Relaxed structures: Sr4Hf3ZrO12

In Sr4Hf3ZrO12, one Sr atom in 8 (site 2 of 2) was replaced by K, Y or Ba. All runs used one cell of 40 atoms, in which the atoms and the lattice relaxed.

Sr4Hf3ZrO12 (P-1), relaxed in r2SCAN:
{"group": "P-1", "cell": {"a": 5.775, "b": 5.808, "c": 8.176, "alpha": 90.01, "beta": 90.01, "gamma": 90.0}, "sites": [["Hf", "1a", 0, 0, 0], ["Hf", "1b", 0, 0, 0.5], ["Hf", "1e", 0.5, 0.5, 0], ["O", "2i", 0.0702, 0.9843, 0.2499], ["O", "2i", 0.2139, 0.716, 0.5371], ["O", "2i", 0.2184, 0.7186, 0.9631], ["O", "2i", 0.2815, 0.2185, 0.9628], ["O", "2i", 0.284, 0.2142, 0.5374], ["O", "2i", 0.429, 0.4836, 0.2489], ["Sr", "2i", 0.0059, 0.4725, 0.7507], ["Sr", "2i", 0.4941, 0.9727, 0.7507], ["Zr", "1h", 0.5, 0.5, 0.5]]}

K substituting for Sr (site 2 of 2) in Sr4Hf3ZrO12 (P-1), 1 in 8, spin-polarized, relaxed in r2SCAN:
40
Lattice="5.8018 -5.8173 0.0007 5.7896 5.8072 -0.0006 -5.7957 0.0027 8.1942" pbc="T T T"
Hf 0.004 -0.005 0.006
Hf 5.791 -0.015 0
O 7.093 -4.208 0.29
O 1.575 -1.329 0.302
O 7.423 -1.286 0.299
O 7.112 1.578 0.325
O 3.27 -2.961 2.043
O -0.39 -0.109 2.046
O 5.399 -0.108 2.048
Sr 8.664 0.147 2.037
O 3.266 2.853 2.038
Sr 5.803 3.02 2.036
Sr 5.811 -2.787 2.054
Sr 2.865 0.156 2.051
O 7.388 -1.306 3.781
O 1.653 -1.249 3.8
O 1.286 1.602 3.77
O 7.055 1.621 3.806
Zr 2.898 -2.901 4.105
Hf -0.001 -0.013 4.098
Hf 5.797 -0.011 4.091
Zr 2.892 2.927 4.108
O -1.198 -1.692 4.337
O 4.15 1.245 4.303
O -1.552 1.334 4.289
O 4.541 -1.639 4.398
O 0.392 0.088 6.147
O 6.017 0.119 6.146
Sr -0.023 -3.045 6.155
O 2.504 -2.786 6.156
K -2.891 -0.072 6.152
Sr 2.952 -0.098 6.151
Sr -0.044 2.752 6.152
O 2.511 2.829 6.155
O -1.298 4.205 7.896
O -1.234 -1.669 7.954
O 4.175 1.278 7.986
O -1.532 1.366 7.998
Hf -2.897 -2.885 8.188
Hf 2.898 -2.901 8.19

K substituting for Sr (site 2 of 2) in Sr4Hf3ZrO12 (P-1), 1 in 8, spin-polarized, relaxed in PBEsol:
40
Lattice="5.7719 -5.7938 0.0015 5.763 5.7869 -0.0014 -5.7674 -0.0001 8.151" pbc="T T T"
Hf 0.004 -0.006 0.006
O 7.055 -4.189 0.302
O 1.57 -1.321 0.328
O 7.388 -1.276 0.327
O 7.078 1.574 0.344
O 3.277 -2.966 2.035
Sr 5.786 -2.762 2.041
O -0.416 -0.117 2.038
O 5.342 -0.114 2.036
Sr 2.845 0.174 2.046
Sr 8.618 0.165 2.025
O 3.276 2.824 2.028
Sr 5.781 3.024 2.031
O 7.358 -1.296 3.73
O 1.28 1.598 3.727
O 1.651 -1.24 3.757
O 7.018 1.621 3.776
Zr 2.883 -2.889 4.083
Hf -0.001 -0.012 4.078
Hf 5.768 -0.011 4.068
Zr 2.877 2.917 4.085
O -1.185 -1.696 4.328
O 4.125 1.239 4.302
O -1.544 1.331 4.294
O 4.52 -1.636 4.39
Sr -0.032 -3.054 6.12
O 2.466 -2.754 6.122
K -2.876 -0.082 6.12
Sr 2.947 -0.106 6.118
O 0.418 0.093 6.114
O 6.009 0.109 6.113
Sr -0.053 2.731 6.119
O 2.469 2.831 6.119
O -1.29 4.187 7.839
O -1.221 -1.672 7.895
O 4.156 1.273 7.921
O -1.522 1.362 7.927
Hf -2.885 -2.875 8.145
Hf 2.883 -2.89 8.149
Hf -0.005 -0.013 8.15

Y substituting for Sr (site 2 of 2) in Sr4Hf3ZrO12 (P-1), 1 in 8, relaxed in r2SCAN:
40
Lattice="5.7304 -5.8045 0.0031 5.7376 5.8137 -0.0012 -5.7326 -0.0091 8.1563" pbc="T T T"
Hf 0.026 0.007 0.001
Hf 8.605 2.899 0.001
O 6.927 -4.117 0.324
O 7.342 -1.255 0.297
O 1.673 -1.221 0.316
O 6.923 1.694 0.25
O 3.295 -3.039 2.02
O -0.407 -0.075 2.04
O 5.338 -0.072 2.033
Sr 8.563 0.174 2.031
O 3.298 2.769 2.024
Sr 5.788 3.113 2.034
Sr 5.785 -2.697 2.054
Sr 2.837 0.168 2.054
O 1.616 -1.24 3.782
O 7.424 -1.196 3.782
O 1.169 1.688 3.824
O 6.916 1.694 3.757
Zr 2.856 -2.92 4.091
Hf -0.008 0.003 4.094
Hf 5.763 0.011 4.082
Zr 2.873 2.889 4.075
O 4.544 -1.664 4.372
O -1.266 -1.612 4.487
O -1.765 1.114 4.523
O 4.113 1.234 4.459
Sr -0.011 -3.1 6.115
O 2.456 -2.764 6.133
Y -2.768 -0.328 6.104
Sr 2.884 -0.229 6.113
O 0.418 0.105 6.122
O 6.397 0.079 6.126
Sr -0.033 2.719 6.113
O 2.436 3.179 6.132
O -1.762 1.13 7.72
O -1.292 -1.605 7.754
O 4.114 1.253 7.777
O -1.211 4.143 7.862
Hf -0.006 0 8.141
Hf -2.875 2.879 8.142

Y substituting for Sr (site 2 of 2) in Sr4Hf3ZrO12 (P-1), 1 in 8, relaxed in PBEsol:
40
Lattice="5.6969 -5.7847 0.0027 5.7056 5.7954 -0.0009 -5.7 -0.0092 8.1155" pbc="T T T"
O 6.877 -4.093 0.338
O 1.673 -1.21 0.327
O 7.309 -1.242 0.305
O 6.873 1.698 0.266
O 3.292 -3.036 2.01
Sr 5.755 -2.672 2.048
O -0.42 -0.089 2.029
O 5.29 -0.084 2.025
Sr 2.815 0.182 2.046
Sr 8.51 0.189 2.022
O 3.296 2.752 2.019
Sr 5.76 3.119 2.021
O 7.387 -1.19 3.747
O 6.872 1.696 3.722
O 1.613 -1.233 3.754
O 1.16 1.688 3.789
Zr 2.84 -2.911 4.068
Hf -0.01 0.004 4.073
Hf 5.731 0.011 4.064
Zr 2.857 2.88 4.057
O 4.521 -1.664 4.362
O -1.259 -1.609 4.487
O -1.762 1.107 4.508
O 4.084 1.229 4.453
Sr -0.012 -3.105 6.084
O 2.43 -2.749 6.099
Y -2.741 -0.337 6.076
Sr 2.871 -0.243 6.08
O 0.432 0.125 6.091
O 6.38 0.092 6.094
Sr -0.036 2.696 6.081
O 2.4 3.175 6.099
O -1.279 -1.604 7.692
O -1.763 1.117 7.673
O 4.082 1.241 7.722
O -1.195 4.12 7.811
Hf -5.673 -0.003 8.114
Hf -0.007 0.002 8.101
Hf -2.857 2.869 8.104
Hf 2.856 2.88 8.114

Ba substituting for Sr (site 2 of 2) in Sr4Hf3ZrO12 (P-1), 1 in 8, relaxed in r2SCAN:
40
Lattice="5.8068 -5.8221 0.0006 5.7984 5.8158 -0.0005 -5.8025 0.001 8.2004" pbc="T T T"
Hf 8.709 -2.894 0.011
Hf 5.819 -0.004 0.011
Hf 11.585 -0.011 0.014
Hf 8.7 2.899 0.009
O 7.107 -4.221 0.284
O 1.594 -1.31 0.287
O 7.432 -1.285 0.302
O 7.11 1.596 0.339
O 3.298 -2.968 2.042
Sr 5.826 -2.782 2.048
O -0.403 -0.115 2.048
O 5.396 -0.114 2.05
Sr 2.868 0.15 2.036
O 3.295 2.851 2.042
Sr 5.822 3.034 2.041
Sr 8.672 0.145 2.054
O 1.65 -1.252 3.799
O 7.413 -1.285 3.807
O 1.278 1.617 3.758
O 7.073 1.615 3.815
Zr 2.906 -2.891 4.09
Hf 0.016 -0.003 4.09
Hf 5.782 -0.009 4.086
Zr 2.897 2.901 4.092
O -1.574 1.312 4.316
O 4.156 1.251 4.35
O -1.235 -1.655 4.383
O 4.542 -1.64 4.414
Sr -0.034 -3.061 6.158
O 2.508 -2.852 6.16
Ba -2.893 -0.077 6.156
Sr 2.954 -0.12 6.157
O 0.386 0.101 6.152
O 6.083 0.097 6.151
Sr -0.035 2.773 6.157
O 2.501 2.902 6.159
O -1.264 -1.639 7.922
O -1.297 4.203 7.889
O -1.557 1.34 7.981
O 4.178 1.28 7.951

Ba substituting for Sr (site 2 of 2) in Sr4Hf3ZrO12 (P-1), 1 in 8, relaxed in PBEsol:
40
Lattice="5.775 -5.8013 0.0005 5.7654 5.7938 -0.0002 -5.77 0.0018 8.1589" pbc="T T T"
Hf 2.885 -2.904 0.009
Hf 8.66 -2.884 0.01
Hf 5.787 -0.005 0.01
Hf 11.52 -0.012 0.015
O 7.056 -4.194 0.302
O 1.599 -1.29 0.305
O 7.405 -1.267 0.32
O 7.057 1.603 0.356
O 3.304 -2.972 2.034
Sr 5.801 -2.753 2.037
O -0.427 -0.129 2.039
O 5.341 -0.13 2.039
Sr 2.847 0.17 2.027
Sr 8.618 0.165 2.046
O 3.3 2.826 2.033
Sr 5.796 3.042 2.034
O 1.263 1.622 3.721
O 7.383 -1.271 3.77
O 1.652 -1.239 3.759
O 7.026 1.618 3.777
Zr 2.89 -2.881 4.07
Hf 0.017 -0.003 4.07
Hf 5.749 -0.009 4.065
Zr 2.88 2.893 4.072
O 4.122 1.238 4.347
O -1.575 1.3 4.315
O -1.219 -1.659 4.379
O 4.525 -1.644 4.414
Sr -0.041 -3.069 6.125
O 2.469 -2.836 6.127
Ba -2.873 -0.091 6.123
Sr 2.943 -0.139 6.124
O 0.408 0.112 6.12
O 6.073 0.11 6.12
Sr -0.041 2.743 6.124
O 2.464 2.908 6.127
O -1.276 4.174 7.826
O -1.244 -1.645 7.862
O -1.56 1.322 7.921
O 4.14 1.262 7.891
